Relaxed crystal structures

Rh2S (Fm-3m), relaxed in r2SCAN:
{"group": "Fm-3m", "cell": {"a": 5.563}, "sites": [["Rh", "8c", 0.25, 0.25, 0.25], ["S", "4a", 0, 0, 0]]}

Rh2Pt (Immm), relaxed in r2SCAN:
{"group": "Immm", "cell": {"a": 2.721, "b": 8.169, "c": 3.844}, "sites": [["Pt", "2a", 0, 0, 0], ["Rh", "4g", 0, 0.3315, 0]]}

Rh2Zn (Immm), relaxed in r2SCAN:
{"group": "Immm", "cell": {"a": 2.735, "b": 8.008, "c": 3.748}, "sites": [["Zn", "2a", 0, 0, 0], ["Rh", "4g", 0, 0.3348, 0]]}

Rh2B (Fm-3m), relaxed in PBEsol:
{"group": "Fm-3m", "cell": {"a": 5.209}, "sites": [["Rh", "8c", 0.25, 0.25, 0.25], ["B", "4a", 0, 0, 0]]}

Rh2H (R-3m), relaxed in r2SCAN:
{"group": "R-3m", "cell": {"a": 2.77, "c": 13.585}, "sites": [["H", "3a", 0, 0, 0], ["Rh", "6c", 0, 0, 0.2471]]}
